Relaxed structures: AgMnInS3

Biaxial strain was applied to AgMnInS3 in the (001) plane. Positive strain is tensile. Indices refer to the conventional cell of the ordered crystal (P1). The atoms and the rest of the lattice relaxed, so that the only stress is the imposed one.

AgMnInS3 (P1), spin-polarized, relaxed in N12 (VASP):
12
Lattice="3.4255 0.0114 5.9927 -3.4755 0.0309 5.9852 2.3784 -6.4794 0.0054" pbc="T T T"
In 1.098 -3.172 2.015
S 1.201 -5.651 2.152
S -0.138 -2.299 3.958
Mn -0.009 0.013 4.058
S 1.258 -5.699 5.928
S 3.52 -2.469 5.929
Ag 5.742 -6.436 5.983
Ag 1.103 -3.186 5.976
In 2.262 -6.391 8.007
S -0.013 -2.39 8.138
S 1.027 -5.518 9.95
Mn 1.156 -3.206 10.05

AgMnInS3 (P1), -1% biaxial strain in the (001) plane, spin-polarized, relaxed in PBEsol (our DFT code):
12
Lattice="3.3873 0.0243 6.059 -3.4517 0.024 6.06 2.3386 -6.428 -0.0009" pbc="T T T"
In 1.074 -3.147 2.02
S 1.209 -5.636 2.149
S -0.12 -2.301 4.02
Mn 2.317 -6.406 4.124
Ag 5.641 -6.353 6.048
S 1.192 -5.629 5.992
Ag 1.052 -3.139 6.049
S 3.442 -2.415 5.992
In 2.211 -6.337 8.079
S 0.008 -2.398 8.209
S 1.017 -5.491 10.079
Mn 1.116 -3.168 10.184

AgMnInS3 (P1), -1% biaxial strain in the (001) plane, spin-polarized, relaxed in r2SCAN (our DFT code):
12
Lattice="3.4603 0.0051 6.1518 -3.507 0.0305 6.1419 2.4067 -6.5387 0.0102" pbc="T T T"
In 1.112 -3.205 2.051
S 1.215 -5.704 2.186
S -0.081 -2.366 4.052
Mn 2.376 -6.515 4.188
S 1.265 -5.74 6.127
Ag 1.1 -3.198 6.142
S 3.546 -2.483 6.127
Ag 5.787 -6.48 6.152
In 2.292 -6.456 8.203
S -0.011 -2.417 8.328
S 1.099 -5.618 10.204
Mn 1.15 -3.228 10.33

AgMnInS3 (P1), -1% biaxial strain in the (001) plane, spin-polarized, relaxed in HSE06 (our DFT code):
12
Lattice="3.4867 0.0025 6.1784 -3.5283 0.0302 6.1654 2.4252 -6.5822 0.0129" pbc="T T T"
In 1.119 -3.225 2.063
S 1.201 -5.725 2.187
S -0.066 -2.395 4.062
Mn 2.389 -6.556 4.201
Ag 5.849 -6.535 6.183
S 1.282 -5.78 6.175
Ag 1.129 -3.23 6.17
S 3.577 -2.503 6.175
In 2.311 -6.5 8.241
S -0.032 -2.417 8.353
S 1.126 -5.67 10.24
Mn 1.156 -3.249 10.366

AgMnInS3 (P1), +1% biaxial strain in the (001) plane, spin-polarized, relaxed in PBEsol (our DFT code):
12
Lattice="3.4575 0.0236 5.9304 -3.5197 0.0233 5.9295 2.3859 -6.5579 0.0009" pbc="T T T"
In 1.102 -3.216 1.992
S 1.197 -5.725 2.097
S -0.142 -2.334 3.951
Mn -0.007 0.01 4.016
Ag 5.806 -6.515 5.928
S 1.207 -5.735 5.856
Ag 1.125 -3.236 5.927
S 3.503 -2.456 5.856
In 2.264 -6.471 7.923
S -0.027 -2.423 8.026
S 1.02 -5.59 9.882
Mn 1.155 -3.245 9.947

AgMnInS3 (P1), +1% biaxial strain in the (001) plane, spin-polarized, relaxed in r2SCAN (our DFT code):
12
Lattice="3.5291 0.0059 6.0237 -3.579 0.0319 6.0148 2.4554 -6.6709 0.0092" pbc="T T T"
In 1.138 -3.272 2.023
S 1.202 -5.792 2.133
S -0.105 -2.399 3.983
Mn 2.438 -6.657 4.077
Ag 5.953 -6.645 6.034
S 1.28 -5.848 5.988
Ag 1.172 -3.297 6.025
S 3.606 -2.525 5.988
In 2.341 -6.589 8.047
S -0.051 -2.438 8.148
S 1.098 -5.715 10.007
Mn 1.186 -3.303 10.092

AgMnInS3 (P1), +1% biaxial strain in the (001) plane, spin-polarized, relaxed in HSE06 (our DFT code):
12
Lattice="3.5555 0.0039 6.0568 -3.6012 0.0323 6.0452 2.4742 -6.7152 0.0112" pbc="T T T"
In 1.146 -3.293 2.033
S 1.189 -5.814 2.139
S -0.087 -2.429 3.994
Mn 2.453 -6.699 4.096
S 1.297 -5.889 6.041
S 3.638 -2.546 6.041
Ag 6.009 -6.697 6.073
Ag 1.194 -3.325 6.062
In 2.361 -6.633 8.09
S -0.071 -2.439 8.185
S 1.127 -5.768 10.05
Mn 1.193 -3.323 10.141

AgMnInS3 (P1), +2% biaxial strain in the (001) plane, spin-polarized, relaxed in PBEsol (our DFT code):
12
Lattice="3.4928 0.0228 5.8674 -3.5535 0.0225 5.8655 2.4095 -6.6228 0.0022" pbc="T T T"
In 1.116 -3.25 1.98
S 1.192 -5.77 2.071
S -0.154 -2.351 3.918
Mn 0 0.005 3.962
S 1.215 -5.789 5.79
S 3.534 -2.477 5.79
Ag 5.889 -6.597 5.87
Ag 1.161 -3.286 5.868
In 2.29 -6.539 7.847
S -0.043 -2.436 7.936
S 1.021 -5.64 9.786
Mn 1.174 -3.284 9.829

AgMnInS3 (P1), +2% biaxial strain in the (001) plane, spin-polarized, relaxed in N12 (VASP):
12
Lattice="3.4926 0.0117 5.8789 -3.546 0.03 5.8726 2.4243 -6.6087 0.0057" pbc="T T T"
In 1.121 -3.245 1.99
S 1.187 -5.745 2.107
S -0.16 -2.336 3.894
Mn 0.001 0.002 3.963
S 1.275 -5.801 5.808
S 3.582 -2.506 5.808
Ag 5.901 -6.585 5.879
Ag 1.17 -3.271 5.873
In 2.307 -6.529 7.869
S -0.052 -2.42 7.98
S 1.026 -5.619 9.772
Mn 1.186 -3.281 9.841

AgMnInS3 (P1), +2% biaxial strain in the (001) plane, spin-polarized, relaxed in r2SCAN (our DFT code):
12
Lattice="3.5641 0.0057 5.9625 -3.6144 0.0319 5.9536 2.4797 -6.7369 0.0094" pbc="T T T"
In 1.151 -3.306 2.011
S 1.196 -5.837 2.108
S -0.116 -2.416 3.951
Mn -0.011 0.009 4.014
S 1.289 -5.903 5.923
S 3.639 -2.548 5.922
Ag 6.037 -6.728 5.978
Ag 1.208 -3.347 5.969
In 2.366 -6.655 7.973
S -0.069 -2.45 8.062
S 1.098 -5.765 9.914
Mn 1.204 -3.341 9.977

AgMnInS3 (P1), +2% biaxial strain in the (001) plane, spin-polarized, relaxed in HSE06 (our DFT code):
12
Lattice="3.5911 0.0035 6.0006 -3.6365 0.0321 5.9884 2.4987 -6.7817 0.0118" pbc="T T T"
Ag 0.003 -0.002 0.011
In 1.157 -3.325 2.023
S 1.182 -5.859 2.118
S -0.097 -2.447 3.965
Mn -0.016 0.012 4.032
S 1.309 -5.948 5.98
Ag 1.23 -3.376 6.011
S 3.674 -2.571 5.98
In 2.384 -6.698 8.023
S -0.09 -2.45 8.106
S 1.129 -5.82 9.966
Mn 1.211 -3.361 10.032

AgMnInS3 (P1), +2% biaxial strain in the (001) plane, other dimensions held, spin-polarized, relaxed in PBEsol (our DFT code):
12
Lattice="3.4909 0.0244 5.9945 -3.5554 0.0241 5.9947 2.4096 -6.6228 -0.0001" pbc="T T T"
In 1.111 -3.246 2.016
S 1.201 -5.777 2.116
S -0.142 -2.361 3.989
Mn -0.015 0.014 4.06
S 1.225 -5.794 5.927
S 3.544 -2.483 5.927
Ag 5.871 -6.582 5.988
Ag 1.143 -3.271 5.988
In 2.283 -6.533 8.01
S -0.036 -2.441 8.111
S 1.03 -5.648 9.984
Mn 1.157 -3.273 10.054

AgMnInS3 (P1), +2% biaxial strain in the (001) plane, other dimensions held, spin-polarized, relaxed in r2SCAN (our DFT code):
12
Lattice="3.5642 0.0056 6.0866 -3.6143 0.0318 6.0775 2.4797 -6.7369 0.0097" pbc="T T T"
In 1.147 -3.303 2.048
S 1.204 -5.843 2.157
S -0.106 -2.423 4.019
Mn 2.458 -6.72 4.119
Ag 6.021 -6.716 6.092
S 1.302 -5.912 6.059
Ag 1.192 -3.335 6.083
S 3.652 -2.557 6.058
In 2.361 -6.653 8.134
S -0.061 -2.456 8.235
S 1.109 -5.773 10.106
Mn 1.193 -3.333 10.196

AgMnInS3 (P1), +2% biaxial strain in the (001) plane, other dimensions held, spin-polarized, relaxed in HSE06 (our DFT code):
12
Lattice="3.5918 0.0028 6.1176 -3.6358 0.0314 6.1046 2.4987 -6.7817 0.013" pbc="T T T"
In 1.154 -3.324 2.059
S 1.19 -5.865 2.165
S -0.089 -2.452 4.028
Mn 2.473 -6.763 4.135
Ag 6.079 -6.771 6.13
S 1.322 -5.957 6.11
Ag 1.216 -3.366 6.117
S 3.687 -2.58 6.11
In 2.381 -6.697 8.177
S -0.082 -2.457 8.27
S 1.138 -5.826 10.146
Mn 1.202 -3.355 10.24
